Relaxed surfaces of Ca2LaMoO5N (Cmc21)

Miller indices refer to the conventional cell with roughly a = 9.2 Å, b = 11.8 Å, c = 5.7 Å. A slab's termination, or an adsorbate's site, needn't be the most stable one. Unless it was free, the lattice is the bulk crystal's, which may come from another functional.

A (110) slab (8 Ca, 4 La, 4 Mo, 4 N and 20 O atoms), relaxed in r2SCAN:
40
Lattice="5.701 0 0 0 7.4623 0 0 0 29.2927" pbc="T T F"
N 2.17 3.146 7.904
O 2.32 6.102 8.16
Ca 1.595 0.833 8.275
Mo 1.662 4.527 8.81
O 5.552 4.576 9.081
O 5.669 0.854 9.71
Ca 4.261 2.69 9.666
O 2.849 0.997 10.039
La 4.171 6.526 10.304
O 2.574 4.345 10.406
O 5.342 3.148 11.742
La 1.308 0.932 11.766
O 5.651 6.532 12.114
O 2.803 6.665 12.233
Ca 1.428 4.89 12.477
O 2.612 2.808 13.19
Mo 4.457 2.903 13.319
Ca 4.257 6.688 13.906
O 5.287 1.441 14.016
N 4.941 4.225 14.315
N 2.091 5.214 14.977
O 2.437 0.535 15.276
Ca 1.406 2.75 15.387
Mo 1.607 6.536 15.974
O 5.463 6.63 16.102
Ca 4.278 4.548 16.816
O 5.654 2.773 17.059
O 2.8 2.906 17.179
La 4.159 1.044 17.526
O 2.491 6.291 17.551
O 5.425 5.093 18.887
La 1.32 2.912 18.988
O 5.7 0.98 19.253
O 2.819 1.122 19.582
Ca 1.41 6.749 19.627
O 2.702 4.863 20.211
Mo 4.512 4.911 20.482
Ca 4.445 1.143 21.018
O 5.17 3.336 21.133
N 5.02 6.293 21.389

A (010) slab (8 Ca, 4 La, 4 Mo, 4 N and 20 O atoms), relaxed in r2SCAN:
40
Lattice="5.701 0 0 0 9.0487 0 0 0 27.599" pbc="T T F"
O 5.27 1.512 8.078
O 5.27 7.537 8.078
O 2.673 0 8.675
Mo 4.508 0 8.688
La 4.285 4.524 9.631
Ca 1.311 1.636 9.737
Ca 1.311 7.413 9.737
N 5.078 0 10.368
O 2.833 3.087 10.701
O 2.833 5.962 10.701
O 5.667 3.123 10.771
O 5.667 5.926 10.771
N 2.16 0 11.528
Ca 4.252 1.758 11.923
La 1.388 4.524 11.94
Ca 4.252 7.291 11.923
Mo 1.654 0 13.176
O 5.51 0 13.325
O 5.346 3.08 13.7
O 5.346 5.969 13.7
O 2.495 1.445 13.899
O 2.495 7.604 13.899
O 2.66 4.524 14.274
Mo 4.504 4.524 14.423
La 4.238 0 15.659
Ca 1.402 2.767 15.676
Ca 1.402 6.282 15.676
N 5.011 4.524 16.071
O 2.816 1.402 16.828
O 2.816 7.647 16.828
O 5.684 1.437 16.898
O 5.684 7.612 16.898
N 2.228 4.524 17.231
Ca 4.162 2.889 17.862
Ca 4.162 6.16 17.862
La 1.435 0 17.968
Mo 1.658 4.524 18.911
O 5.523 4.524 18.925
O 2.419 3.013 19.522
O 2.419 6.036 19.522

A (221) slab (16 Ca, 8 La, 8 Mo, 8 N and 40 O atoms), relaxed in r2SCAN with the first 33 atoms held:
80
Lattice="7.4623 0 0 1.9761 13.4828 0 0 0 28.4153" pbc="T T F"
Mo 6.517 6.444 11.917
La 8.508 9.41 11.993
Ca 6.705 2.744 12.063
N 4.234 3.534 12.138
La 2.907 12.577 12.315
Ca 2.734 5.931 12.354
O 1.456 3.645 12.585
O 6.655 0.617 12.697
Mo 2.922 2.571 12.714
Ca 4.544 9.078 12.708
O 7.983 6.79 12.942
N 5.204 6.339 13.034
O 2.783 10.409 13.203
O 6.624 9.748 13.905
O 6.247 12.826 14.06
O 6.52 2.972 14.306
O 3.191 2.43 14.51
O 2.918 12.875 14.637
Ca 4.895 4.418 14.751
O 2.814 5.787 14.84
La 6.532 0.748 15.036
Mo 6.517 11.265 14.96
Ca 6.705 7.565 15.105
N 4.234 8.355 15.181
La 0.93 3.916 15.358
Ca 2.734 10.752 15.396
O 1.456 8.466 15.628
O 6.655 5.438 15.74
Ca 2.568 0.417 15.751
Mo 2.922 7.392 15.756
O 7.983 11.611 15.985
N 5.204 11.16 16.077
O 0.807 1.748 16.246
O 6.789 0.213 7.933
O 6.373 3.332 8.214
O 8.354 6.711 8.43
O 2.743 3.076 8.672
Ca 6.91 8.317 8.807
O 4.813 9.468 8.805
Mo 6.551 1.661 8.944
La 1.091 4.483 9.073
Ca 8.652 11.668 9.094
N 6.237 12.047 9.089
La 2.827 7.759 9.25
Ca 2.677 1.023 9.383
O 8.663 9.411 9.454
O 3.463 12.27 9.509
Mo 4.899 11.131 9.645
Ca 4.501 3.956 9.671
N 5.15 1.484 9.982
O 0.513 1.916 10.074
O 2.98 5.598 10.072
O 6.621 4.94 10.853
O 6.28 8.018 11.003
O 8.468 11.615 11.293
O 5.145 11.031 11.449
O 2.873 8.056 11.512
O 2.811 0.961 11.789
Ca 6.853 13.092 11.764
O 4.59 1.147 16.924
O 4.268 4.273 17.074
O 6.481 7.832 17.303
O 3.265 7.199 17.532
O 0.907 4.211 17.634
Ca 4.928 9.377 17.745
O 2.77 10.449 17.776
Mo 4.49 2.682 17.99
La 6.575 5.569 18.063
N 4.25 13.024 18.146
Ca 6.696 12.434 18.195
Ca 0.73 1.937 18.429
La 8.288 8.81 18.37
Ca 2.499 5.216 18.646
O 8.888 13.233 18.575
O 6.704 10.3 18.712
Mo 2.881 12.101 18.748
O 6.031 2.992 18.898
N 3.126 2.698 19.039
O 8.294 6.631 19.15
O 3.177 11.654 20.389
